Relaxed structures: amorphous SiO2/HfO2 with an oxide layer of 50% Tc and 50% Ti

Each slab has the added oxide between SiO2 below and HfO2 above. Learned potentials melted, quenched and relaxed it. DFT then relaxed only its middle, for up to 12 steps.

A slab (Hf24O118Si24Tc4Ti4), relaxed in r2SCAN:
174
Lattice="10.5 0 0 0 10.5 0 0 0 31" pbc="T T F"
O 0.84 8.941 5.3
O 9.098 7.178 5.542
O 5.346 7.885 5.619
O 3.725 9.862 5.563
O 8.989 4.465 5.804
O 6.382 10.398 5.754
O 1.665 0.791 5.867
O 8.192 1.866 5.959
O 2.261 3.598 6.031
O 4.191 5.452 5.995
O 6.791 5.821 6.02
Si 2.143 9.735 6.004
Si 9.937 8.491 6.079
Si 5.168 9.394 6.187
O 8.937 9.77 6.168
Si 8.383 5.905 6.289
Si 5.375 6.476 6.417
Si 7.77 0.373 6.467
Si 1.586 2.216 6.629
Si 9.028 3.075 6.656
O 0.037 2.566 6.835
Si 2.922 4.879 6.823
O 1.899 6.135 7.062
O 2.336 8.826 7.365
O 10.449 7.977 7.533
Si 1.474 7.513 7.842
O 5.347 9.317 7.815
O 8.534 5.994 7.914
O 2.355 1.893 8.015
O 5.153 6.781 8.014
O 7.542 0.557 8.063
O 5.593 3.267 8.239
O 8.458 3.424 8.154
O 3.437 4.273 8.254
Si 5.214 8.133 8.93
Si 8.52 4.809 9.024
Si 2.932 2.97 9.069
O 9.741 1.196 9.215
O 1.5 7.311 9.44
Si 8.08 1.101 9.476
Si 6.147 3.54 9.708
O 3.921 8.493 9.818
O 7.173 4.809 9.874
O 3.884 2.03 10.016
O 1.679 3.371 10.034
O 6.411 8.011 10.048
O 7.048 2.2 10.102
O 9.749 4.952 10.051
Si 10.048 0.354 10.602
O 0.305 9.413 10.641
O 8.415 0.133 10.814
O 5.028 4.058 10.814
Si 1.049 7.968 10.848
Si 3.661 8.974 11.346
O 3.278 0.016 11.482
O 0.308 1.472 11.512
Si 1.218 2.828 11.491
Si 3.734 1.548 11.553
Si 10.095 5.33 11.58
O 0.172 6.852 11.632
Si 6.254 7.78 11.662
O 2.346 8.16 11.799
O 5.845 6.258 12
O 0.515 4.122 12.181
Si 5.369 4.762 12.236
O 5.012 8.696 12.191
O 2.574 2.413 12.297
O 5.073 1.614 12.456
O 7.583 8.053 12.543
O 8.853 5.422 12.601
O 6.562 3.783 12.833
O 4.15 4.654 13.303
Si 5.961 2.456 13.496
Ti 8.309 6.774 13.661
O 7.201 1.383 13.93
O 0.193 1.994 14.27
O 7.177 6.002 14.681
O 1.06 8.869 14.681
O 5.251 2.773 14.898
O 1.61 4.288 15.019
Ti 3.844 4.063 15.056
O 8.023 9.49 15.109
Tc 6.997 0.283 15.341
Tc 0.239 3.274 15.339
O 9.24 4.136 15.258
O 9.453 7.03 15.296
O 5.449 10.202 15.458
Tc 0.271 8.152 15.98
O 4.414 5.321 16.098
O 3.175 2.806 16.379
Hf 8.056 5.62 16.557
O 7.438 1.131 16.815
O 0.248 2.585 16.929
O 1.384 7.296 16.907
O 10.091 9.355 16.942
O 6.841 6.904 17.317
O 6.772 4.218 17.398
O 9.515 5.473 17.857
Hf 5.178 6.043 17.859
Ti 3.427 2.698 18.091
O 4.033 7.586 18.083
Hf 7.023 2.544 18.333
O 4.988 1.644 18.528
O 2.007 1.917 18.767
O 4.051 4.367 18.759
Ti 0.102 2.166 18.936
O 8.795 2.904 18.918
Hf 3.187 8.448 19.604
O 10.199 0.7 19.689
Hf 9.807 5.398 19.795
O 1.514 9.33 19.799
O 6.718 0.428 19.935
O 5.807 5.984 19.967
O 0.97 6.38 20.037
O 0.51 3.518 20.162
O 8.525 6.863 20.233
O 6.276 2.981 20.256
O 4.126 10.166 20.334
Tc 5.069 1.099 20.418
Hf 4.711 4.441 20.709
O 3.779 2.438 20.845
O 3.48 7.36 21.119
O 9.091 9.265 21.303
Hf 0.394 10.015 21.266
O 8.566 4.676 21.402
Hf 7.147 6.486 21.489
O 3.077 4.753 21.703
Hf 1.729 3.15 21.754
Hf 1.806 6.525 21.814
Hf 7.488 10.093 21.779
Hf 7.597 3.092 21.877
O 8.444 1.372 21.992
O 5.735 1.176 22.148
O 6.432 8.301 22.089
O 0.94 1.314 22.189
O 6.048 4.702 22.259
O 0.687 4.78 22.348
O 0.846 8.253 22.298
O 1.995 3.034 23.915
O 7.244 3.045 23.906
O 1.997 6.54 23.913
O 7.247 6.531 23.906
O 1.993 10.036 23.914
O 7.241 10.033 23.905
O 4.717 3.038 24.101
O 9.97 3.038 24.101
O 4.72 6.537 24.099
O 9.972 6.539 24.105
O 4.716 10.038 24.102
O 9.967 10.038 24.1
Hf 0.587 1.288 24.396
Hf 5.833 1.288 24.389
Hf 0.589 4.787 24.397
Hf 5.84 4.787 24.392
Hf 0.589 8.289 24.398
Hf 5.836 8.288 24.388
Hf 3.255 3.036 25.497
Hf 8.502 3.037 25.49
Hf 3.257 6.536 25.495
Hf 8.502 6.535 25.492
Hf 3.251 10.036 25.497
Hf 8.5 10.036 25.489
O 1.96 1.286 25.868
O 4.403 1.287 25.921
O 7.21 1.289 25.854
O 9.65 1.287 25.918
O 1.966 4.789 25.867
O 4.407 4.786 25.919
O 7.213 4.789 25.867
O 9.654 4.785 25.92
O 1.963 8.289 25.87
O 4.406 8.286 25.918
O 7.211 8.284 25.858
O 9.652 8.289 25.922

A slab (Hf24O118Si24Tc4Ti4), relaxed in r2SCAN:
174
Lattice="10.5 0 0 0 10.5 0 0 0 31" pbc="T T F"
O 9.739 0.756 5.33
O 1.187 9.284 5.46
O 8.251 6.157 5.742
O 9.006 8.667 5.658
O 8.738 3.546 5.757
Si 10.173 9.781 5.916
O 2.245 6.961 6.117
O 3.973 8.956 6.059
O 6.047 0.08 6.175
Si 9.345 2.083 6.241
O 5.645 2.652 6.267
O 3.972 4.904 6.266
O 6.487 8.022 6.328
Si 2.411 8.58 6.332
Si 8.047 7.609 6.455
Si 8.325 4.835 6.679
Si 5.438 9.182 6.735
O 3.032 2.526 6.785
O 0.265 2.458 6.907
Si 4.377 3.445 6.898
Si 6.451 1.424 6.979
Si 2.793 5.747 7.045
O 8.058 1.578 7.101
Si 1.647 2.975 7.539
O 1.712 4.614 7.517
O 6.914 4.845 7.526
O 10.213 9.863 7.537
O 9.506 5.06 7.791
O 2.159 9.079 7.868
O 8.411 7.379 8.064
O 3.34 6.514 8.358
O 5.422 9.258 8.378
O 5.941 1.275 8.512
O 4.755 3.789 8.459
O 0.404 7.352 8.461
Si 0.667 8.96 8.481
Si 9.608 6.411 8.69
Si 6.05 4.673 8.907
O 1.731 2.239 8.969
Si 5.503 0 9.388
O 5.545 6.074 9.563
O 8.817 0.805 9.725
O 7.034 3.859 9.887
Si 3.957 6.4 9.893
O 0.439 9.55 9.959
O 4.147 0.476 10.068
O 9.546 6.015 10.255
Si 1.408 2.559 10.523
O 3.493 7.851 10.521
Si 10.05 0.204 10.641
O 6.547 10.116 10.566
O 0.734 4.012 10.707
Si 7.795 0.522 10.998
O 0.422 1.449 11.135
O 3.624 5.282 11.066
Si 10.052 4.919 11.345
O 2.788 2.336 11.354
Si 7.329 3.486 11.427
Si 3.499 0.866 11.479
O 7.29 1.893 11.666
O 2.447 10.152 11.677
O 8.792 4.043 11.829
Si 2.727 8.567 11.763
O 8.993 10.232 11.828
O 1.258 7.911 12.057
O 6.14 4.154 12.284
O 4.541 0.956 12.684
Ti 4.442 4.56 12.66
O 0.158 5.636 12.669
O 3.677 8.408 13.057
Si 0.702 7.028 13.278
O 4.663 5.994 13.667
O 4.05 3.184 13.89
O 9.812 7.66 14.031
Si 4.464 1.628 14.185
O 7.635 5.919 14.445
O 1.832 6.926 14.414
Ti 3.676 7.339 14.472
O 5.841 1.245 14.974
O 3.55 0.663 15.166
Tc 8.861 6.692 15.259
O 9.937 5.51 15.74
O 4.365 8.498 15.666
O 3.495 5.393 15.786
O 6.854 9.507 15.778
O 8.44 2.952 15.894
Ti 5.066 10.28 15.928
O 0.225 8.475 16.486
O 8.142 7.387 16.699
O 0.479 2.963 16.892
O 3.91 3.066 17.094
Tc 9.351 3.117 17.288
Tc 3.604 4.69 17.3
Ti 7.223 9.098 17.413
O 2.512 7.543 17.602
Tc 1.305 8.696 17.742
O 5.529 10.148 17.812
O 1.992 10.274 17.782
O 8.751 9.85 17.901
O 2.028 4.981 18.03
O 8.953 4.681 18.052
O 4.969 5.51 18.091
O 8.919 1.887 18.417
O 0.622 8.692 19.426
O 6.997 8.982 19.626
O 3.636 1.188 19.721
Hf 8.747 0.047 19.782
O 7.004 1.035 19.819
O 0.059 6.204 19.849
O 7.235 6.276 19.794
O 3.616 9.089 19.829
O 0.139 3.644 19.896
O 7.112 3.752 19.857
O 3.657 4.106 19.893
Hf 5.322 10.415 19.935
O 0.194 0.748 19.953
Hf 5.585 5.03 20.04
Hf 2.034 -0.001 20.143
Hf 1.681 4.942 20.082
Hf 8.869 5.056 20.127
O 2.111 6.627 21.173
O 5.216 6.65 21.193
Hf 7.161 7.754 21.209
Hf 3.675 2.56 21.315
Hf 0.108 7.674 21.283
Hf 0.096 2.318 21.385
Hf 7.092 2.411 21.361
Hf 3.655 7.892 21.393
O 9.013 9.104 21.39
O 8.824 1.337 21.533
O 1.971 1.387 21.624
O 5.313 1.362 21.565
O 8.888 6.611 21.635
O 5.446 9.162 21.742
O 1.878 3.891 21.812
O 5.411 3.914 21.798
O 8.88 3.865 21.803
O 1.828 9.156 21.768
O 0.128 2.759 23.437
O 3.653 2.76 23.44
O 7.141 2.757 23.443
O 0.143 8.01 23.435
O 3.663 8.011 23.433
O 7.153 8.008 23.438
O 0.144 0.037 23.628
O 3.648 0.039 23.626
O 7.147 0.039 23.635
O 0.145 5.285 23.635
O 3.651 5.286 23.636
O 7.147 5.288 23.641
Hf 1.895 4.179 23.92
Hf 5.398 4.173 23.929
Hf 8.893 4.173 23.926
Hf 1.897 9.428 23.913
Hf 5.399 9.424 23.916
Hf 8.895 9.423 23.919
Hf 0.14 1.51 25.02
Hf 3.645 1.509 25.021
Hf 7.143 1.51 25.028
Hf 0.149 6.762 25.021
Hf 3.654 6.764 25.02
Hf 7.151 6.764 25.027
O 1.894 0.369 25.438
O 5.39 0.364 25.444
O 8.895 0.364 25.446
O 1.887 2.809 25.387
O 5.392 2.807 25.405
O 8.886 2.807 25.404
O 1.9 5.622 25.444
O 8.902 5.617 25.45
O 1.904 8.062 25.384
O 5.404 8.06 25.396
O 8.899 8.059 25.398
O 5.398 5.618 25.452

A slab (Hf24O118Si24Tc4Ti4), relaxed in r2SCAN:
174
Lattice="10.5 0 0 0 10.5 0 0 0 31" pbc="T T F"
O 8.508 2.124 5.513
O 8 7.351 5.523
O 0.157 7.94 5.48
O 2.84 7.321 5.563
O 0.565 1.267 5.667
O 5.411 6.386 5.728
O 2.162 9.77 5.677
O 5.884 2.443 5.752
O 3.276 1.653 5.883
O 7.429 4.682 5.881
O 9.048 9.944 5.878
Si 9.534 1 6.145
Si 1.643 8.293 6.06
Si 9.2 8.319 6.129
Si 7.337 3.072 6.186
Si 6.974 6.236 6.199
Si 1.981 0.748 6.292
Si 3.934 6.487 6.422
O 3.195 5.057 6.647
Si 4.66 1.943 6.702
O 4.979 0.571 7.518
O 9.583 1.3 7.749
O 9.196 7.953 7.732
O 1.437 8.235 7.657
O 7.467 2.858 7.794
O 4.41 3.12 7.791
O 7.012 6.582 7.8
O 1.915 0.639 7.938
Si 3.121 4.091 7.935
O 4.149 7.168 7.864
O 1.792 3.168 8.067
O 7.395 0.229 8.364
Si 8.22 1.629 8.552
Si 5.835 0.018 8.771
Si 8.152 7.243 8.761
Si 1.863 1.843 9.029
Si 1.471 8.262 9.23
O 5.38 9.041 9.157
O 3.19 4.936 9.295
Si 4.343 7.821 9.314
O 8.841 6.129 9.74
O 1.119 6.769 9.722
O 2.972 8.554 9.785
O 5.687 1.15 9.944
O 7.618 8.273 9.915
O 0.405 9.252 9.94
O 3.179 1.961 9.975
O 8.535 1.643 10.1
O 0.679 1.731 10.117
O 4.774 6.628 10.37
Si 3.77 5.365 10.732
O 8.284 3.963 10.972
Si 9.083 5.332 11.132
Si 1.161 6.428 11.304
O 4.213 3.961 11.443
O 0.171 5.153 11.41
Si 7.504 8.833 11.435
Si 5.958 1.047 11.538
Si 3.497 2.476 11.491
Si 8.46 2.461 11.47
Si 0.103 9.214 11.542
Si 0.733 1.603 11.748
O 2.646 5.984 11.724
O 6.47 10.04 11.668
O 9.011 9.292 11.868
O 0.668 7.779 12.097
O 0.813 0.028 12.166
O 4.547 1.466 12.211
O 7.102 1.996 12.204
O 9.826 2.212 12.301
O 2.057 2.404 12.265
O 6.857 7.809 12.524
O 8.6 5.898 12.573
Ti 7.683 6.849 13.784
O 7.426 10.183 14.532
O 10.043 0.04 14.796
O 8.88 7.908 14.804
O 6.559 6.045 14.891
Tc 8.776 9.621 15.356
O 2.167 6.787 15.86
O 5.519 3.435 16.038
O 5.498 0.61 16.289
O 7.889 1.968 16.294
O 1.723 3.934 16.42
Ti 6.067 5.219 16.487
O 0.304 8.624 16.579
O 0.78 1.391 16.685
Tc 6.277 2.006 16.78
Tc 1.094 7.193 17.084
O 8.402 9.842 17.067
O 10.481 5.848 17.242
Tc 1.097 2.818 17.514
O 4.854 5.868 17.516
O 7.366 5.171 17.724
O 10.088 3.402 18.261
O 6.396 7.966 18.441
O 6.194 2.161 18.489
O 2.008 7.434 18.548
O 9.17 7.45 18.64
Ti 7.949 8.71 18.626
O 2.332 2.538 18.711
Hf 9.109 5.276 18.951
Hf 5.819 6.184 19.333
O 5.259 4.364 20.214
O 0.006 5.989 20.201
O 8.237 3.867 20.282
O 7.727 6.283 20.273
O 3.796 9.386 20.344
O 4.289 6.711 20.402
O 8.175 9.065 20.401
O 0.655 1.023 20.467
O 7.806 1.271 20.486
O 4.267 1.643 20.579
Hf 2.616 7.87 20.65
O 0.609 8.575 20.635
Hf 6.102 2.442 20.734
O 0.743 3.54 20.707
Hf 2.354 2.229 20.898
Ti 9.498 7.627 20.942
Hf 9.547 2.279 20.971
O 2.384 6.156 21.881
Hf 0.685 5.05 22
Hf 4.345 5.199 21.983
Hf 0.695 10.153 22.035
Hf 4.319 10.322 22.009
Hf 7.698 5.096 22.068
Hf 7.652 10.251 22.054
O 6.023 0.998 22.192
O 2.432 0.831 22.3
O 2.732 3.646 22.341
O 6.028 6.127 22.343
O 9.439 6.284 22.319
O 9.494 0.861 22.388
O 6.163 3.582 22.426
O 9.459 3.645 22.515
O 2.492 8.825 22.474
O 9.459 8.832 22.479
O 6.001 9.045 22.455
O 0.77 4.775 24.128
O 4.271 4.775 24.133
O 7.768 4.781 24.131
O 0.766 10.026 24.13
O 4.272 10.023 24.132
O 7.769 10.03 24.129
O 0.77 2.249 24.325
O 4.269 2.246 24.325
O 7.769 2.253 24.323
O 0.77 7.498 24.32
O 4.269 7.496 24.326
O 7.769 7.503 24.33
Hf 2.52 3.363 24.614
Hf 6.018 3.366 24.614
Hf 9.52 3.367 24.612
Hf 2.52 8.612 24.612
Hf 6.018 8.615 24.616
Hf 9.52 8.617 24.613
Hf 0.768 0.777 25.715
Hf 4.269 0.776 25.716
Hf 7.769 0.78 25.713
Hf 0.769 6.029 25.712
Hf 4.269 6.026 25.718
Hf 7.769 6.03 25.718
O 2.519 1.924 26.144
O 6.018 1.926 26.14
O 9.518 1.927 26.138
O 2.519 4.733 26.086
O 6.02 4.734 26.089
O 9.52 4.735 26.086
O 2.516 7.175 26.141
O 6.017 7.176 26.144
O 9.522 7.177 26.139
O 2.518 9.982 26.083
O 6.02 9.984 26.09
O 9.519 9.985 26.087

A slab (Hf24O118Si24Tc4Ti4), relaxed in r2SCAN:
174
Lattice="10.5 0 0 0 10.5 0 0 0 31" pbc="T T F"
O 2.934 7.616 5.255
O 2.021 5.082 5.408
O 2.283 10.496 5.623
O 10.009 3.853 5.773
O 4.697 5.555 5.813
Si 3.159 6.142 5.938
O 1.854 2.555 6.028
O 7.084 4.106 6.029
Si 2.674 8.983 6.136
Si 1.091 3.98 6.206
O 6.705 0.15 6.387
Si 2.622 1.268 6.606
O 4.266 1.364 6.594
Si 8.585 3.684 6.62
O 9.384 10.019 6.583
Si 6.032 5.204 6.703
O 4.204 9.258 6.714
Si 5.177 0.056 6.993
O 8.49 2.088 6.963
O 6.965 6.523 6.956
O 1.292 8.655 6.968
Si 8.154 0.487 7.114
O 9.471 7.399 7.186
Si 10.236 8.835 7.379
O 2.877 6.383 7.526
O 1.141 4.42 7.773
O 8.774 4.814 7.8
Si 8.352 6.4 7.819
O 2.164 1.002 8.166
O 5.543 4.683 8.176
Si 2.068 5.465 8.589
O 5.476 10.496 8.556
O 8.065 0.122 8.692
O 10.206 9.215 8.96
O 3.242 4.668 9.448
O 1.075 6.422 9.391
O 8.094 6.78 9.367
Si 4.879 4.637 9.649
Si 2.206 1.268 9.77
Si 9.074 10.057 9.806
Si 4.854 0.201 10.018
O 3.784 1.425 10.064
O 1.438 2.63 10.184
O 5.624 3.413 10.432
O 4.07 9.322 10.423
O 5.138 5.965 10.576
O 1.75 10.453 10.647
O 9.586 0.799 10.687
Si 8.394 7.404 10.826
O 8.305 9.011 10.769
O 6.005 0.762 11.005
Si 0.88 6.612 10.984
Si 2.674 9.271 11.309
O 9.857 6.98 11.356
O 1.902 7.826 11.366
Si 6.201 2.302 11.515
Si 1.218 3.478 11.575
O 1.145 5.111 11.556
O 7.797 2.424 11.8
O 7.254 6.889 11.862
Si 9.243 1.687 12.014
Si 5.693 6.505 11.981
O 10.337 2.88 12.145
O 2.577 3.235 12.43
O 4.776 7.585 12.694
O 3.152 9.621 12.813
O 5.386 2.578 12.889
O 5.672 5.189 13.045
O 9.319 0.714 13.29
Ti 3.953 3.534 13.517
Si 4.177 8.722 13.737
O 8.311 4.373 14.041
O 5.376 9.582 14.327
Tc 6.854 5.044 14.496
O 3.395 5.252 14.511
O 0.302 9.226 14.501
Si 9.534 10.243 14.589
O 3.509 2.644 14.912
O 0.273 3.042 14.861
O 3.263 8.065 14.892
O 8.104 9.516 14.892
O 7.142 6.577 15.067
O 6.081 4.097 15.687
Ti 6.533 9.79 15.801
O 9.892 0.631 15.895
Hf 1.738 9.007 15.885
O 2.578 0.255 16.114
O 5.578 1.035 16.121
Tc 2.695 5.619 16.087
O 1.402 6.756 16.116
O 8.229 2.636 16.235
Ti 3.822 1.531 16.331
Tc 9.941 3.111 16.321
O 2.029 4.189 16.609
O 5.899 8.357 16.742
O 9.897 4.729 16.765
O 3.861 5.981 17.336
O 7.477 0.051 17.379
O 0.209 2.216 17.622
Hf 6.698 2.169 17.615
O 8.201 6.777 17.61
O 0.576 9.194 17.6
O 3.159 8.635 17.748
O 4.045 2.512 17.803
Hf 9.7 0.301 17.864
Ti 4.798 7.968 18.138
O 7.102 3.721 18.747
O 8.384 1.518 18.921
Tc 8.569 7.362 19.126
O 5.652 1.307 19.194
O 8.698 9.146 19.156
Hf 1.83 9.173 19.265
O 5.553 9.046 19.375
O 0.33 0.33 19.579
O 2.328 3.634 19.629
O 4.886 6.693 19.578
O 10.071 6.752 19.649
Hf 7.045 0.012 19.703
O 2.944 0.226 19.737
O 2.08 7.052 19.699
O 10.011 3.848 19.834
Hf 3.77 2.056 19.938
Hf 3.454 5.314 19.852
O 7.376 6.915 20.249
Hf 8.266 3.156 20.262
O 4.765 4.008 20.642
O 0.768 8.929 21.139
O 7.448 1.366 21.246
Hf 0.875 3.732 21.227
Hf 5.496 7.839 21.334
Hf 0.998 6.962 21.428
O 6.812 9.492 21.424
Hf 0.65 0.474 21.554
O 2.076 1.983 21.589
O 2.438 5.387 21.582
O 3.547 8.387 21.67
O 4.625 1.718 21.79
O 9.952 2.114 21.83
O 7.706 4.422 21.768
O 10.328 5.424 21.979
Hf 5.877 4.016 22.509
O 5.056 6.031 22.538
Hf 6.018 0.496 22.675
O 7.487 7.246 22.945
O 1.922 0.004 23.197
O 5.449 8.696 23.198
O 1.558 3.86 23.322
O 1.776 7.12 23.337
O 9.933 10.479 23.32
O 6.746 2.392 23.445
Hf 3.134 1.868 23.459
Hf 8.739 1.725 23.611
O 4.182 3.686 23.611
Hf 3.076 5.481 23.636
Hf 8.773 5.548 23.576
O 9.819 7.338 23.575
Hf 3.365 8.905 23.645
O 9.428 3.644 23.816
O 4.361 0.328 23.883
O 7.432 0.141 23.98
Hf 8.435 8.847 23.982
O 6.863 5.06 24.356
Hf 5.99 6.924 24.435
O 3.995 7.071 24.697
Hf 0.741 0.077 24.91
Hf 0.565 3.692 25.016
Hf 0.679 7.23 25.035
O 1.953 1.909 25.122
O 9.949 1.727 25.304
O 1.945 5.335 25.345
O 2.034 8.956 25.276
O 9.969 5.518 25.357
O 7.266 8.051 25.387
O 10.007 8.988 25.46

A slab (Hf24O118Si24Tc4Ti4), relaxed in r2SCAN:
174
Lattice="10.5 0 0 0 10.5 0 0 0 31" pbc="T T F"
O 0.076 7.246 5.323
O 2.615 6.814 5.498
O 3.907 4.44 5.903
O 7.717 6.801 5.852
O 5.443 2.107 5.989
O 6.523 4.466 6.04
O 1.752 9.341 5.964
O 3.986 0.092 6.149
O 5.176 6.732 6.141
Si 1.427 7.761 6.074
Si 3.738 6.014 6.331
Si 9.23 7.217 6.252
O 6.92 10.473 6.335
O 9.103 8.836 6.437
Si 5.208 3.607 6.466
Si 6.545 5.991 6.608
Si 5.449 0.635 6.669
Si 2.524 10.424 6.896
O 1.488 1.186 7.122
Si 8.323 10.082 7.105
O 9.348 0.839 7.307
O 10.342 3.313 7.336
O 9.539 5.99 7.296
O 1.266 7.563 7.691
Si 0.108 1.765 7.817
O 3.376 6.123 7.916
O 5.057 3.62 8.083
Si 10.142 4.735 8.116
O 5.37 0.556 8.288
O 6.45 5.825 8.258
O 2.964 9.984 8.415
O 7.96 9.428 8.532
O 1.083 5.178 8.727
Si 2.001 6.512 8.687
Si 5.653 4.68 9.146
Si 4.172 0.146 9.294
O 0.508 1.943 9.327
O 9.168 4.474 9.425
O 3.518 1.476 9.972
O 6.513 3.629 10.058
O 2.335 7.171 10.114
Si 8.556 9.545 10.07
O 4.484 5.161 10.18
O 9.51 0.314 10.479
O 9.384 8.191 10.496
O 4.624 9.689 10.491
Si 10.48 1.571 10.781
O 7.266 9.831 10.974
Si 9.219 4.37 11.057
Si 2.829 1.712 11.424
O 9.89 2.928 11.413
O 1.3 1.194 11.611
O 2.926 3.316 11.649
Si 3.942 4.594 11.626
O 9.894 5.758 11.557
Si 6.594 3.37 11.664
Si 2.474 7.265 11.737
Si 9.916 7.355 11.813
O 6.766 1.779 12.034
O 7.886 4.282 11.994
Si 4.302 9.781 12.09
O 0.966 7.627 12.234
Si 7 0.181 12.325
O 3.12 5.852 12.256
O 3.414 8.452 12.339
O 3.592 0.702 12.441
O 5.282 4.027 12.377
O 5.691 9.909 12.922
O 8.944 7.839 13.031
O 8.28 10.44 13.302
Si 8.789 9.089 14.062
O 9.655 3.271 14.328
O 10.325 9.264 14.629
O 2.508 9.14 15.176
O 7.811 8.854 15.303
O 5.119 3.112 15.639
Tc 9.447 3.873 15.867
O 7.834 4.551 15.924
O 0.809 0.621 16.006
O 3.22 6.731 16.024
Tc 1.078 9.351 15.983
O 0.154 5.104 16.089
O 0.621 7.781 16.672
O 9.713 2.53 16.947
O 3.093 1.975 17.053
Ti 7.899 8.722 17.144
Tc 4.668 2.781 17.209
O 5.547 6.353 17.297
O 8.457 6.983 17.338
O 3.646 4.482 17.596
Tc 3.778 6.423 17.554
O 5.634 1.488 17.701
Ti 7.279 5.465 17.75
O 1.748 9.761 17.801
Hf 1.222 1.406 17.87
O 6.145 3.996 18.001
O 9.246 9.624 17.961
Hf 0.004 6.292 18.06
O 6.432 8.995 18.085
O 9.088 4.779 18.17
O 2.017 6.02 18.419
O 3.667 7.941 18.43
O 1.206 3.294 18.487
O 10.197 1.356 19.317
O 4.207 2.917 19.536
Hf 9.725 3.375 19.54
O 2.243 0.962 19.565
O 7.13 5.84 19.552
O 10.311 7.489 19.588
Ti 2.459 9.533 19.621
Hf 2.524 4.259 19.703
O 7.694 0.462 19.776
O 4.252 5.557 19.799
Ti 9.347 9.818 19.833
O 4.238 10.198 19.902
O 7.725 3.238 19.99
O 0.461 4.995 20.032
Hf 6.19 9.588 20.016
Hf 5.864 4.113 20.126
O 0.637 9.755 20.354
O 8.083 8.56 20.504
O 2.454 7.981 20.832
Hf 3.979 1.486 21.141
O 5.695 7.951 21.111
O 2.262 2.797 21.222
Hf 0.658 6.628 21.21
Hf 0.757 1.236 21.268
Hf 4.05 6.839 21.323
Hf 7.52 6.803 21.292
Hf 7.689 1.703 21.369
O 9.709 2.74 21.425
O 5.761 2.669 21.507
O 5.984 0.236 21.75
O 9.337 0.244 21.75
O 2.395 5.521 21.674
O 5.91 5.46 21.785
O 9.307 5.957 21.77
O 2.485 0.202 21.867
O 0.636 1.427 23.424
O 4.127 1.427 23.423
O 7.633 1.423 23.421
O 0.639 6.675 23.405
O 4.122 6.675 23.406
O 7.633 6.669 23.402
O 0.635 4.145 23.616
O 4.135 4.146 23.617
O 7.634 4.14 23.607
O 0.637 9.399 23.606
O 4.133 9.4 23.606
O 7.635 9.395 23.6
Hf 2.385 0.018 23.904
Hf 5.885 0.013 23.899
Hf 9.386 0.012 23.899
Hf 2.384 5.263 23.895
Hf 5.885 5.257 23.89
Hf 9.384 5.256 23.89
Hf 0.634 2.675 25.011
Hf 4.134 2.676 25.01
Hf 7.634 2.674 25.007
Hf 0.636 7.922 24.991
Hf 4.133 7.924 24.992
Hf 7.635 7.921 24.986
O 2.384 1.38 25.386
O 5.885 1.377 25.376
O 9.384 1.375 25.379
O 2.384 3.825 25.429
O 5.888 3.822 25.429
O 9.381 3.821 25.428
O 2.383 6.63 25.37
O 5.883 6.628 25.357
O 9.386 6.625 25.358
O 2.385 9.072 25.423
O 5.887 9.068 25.418
O 9.383 9.066 25.416
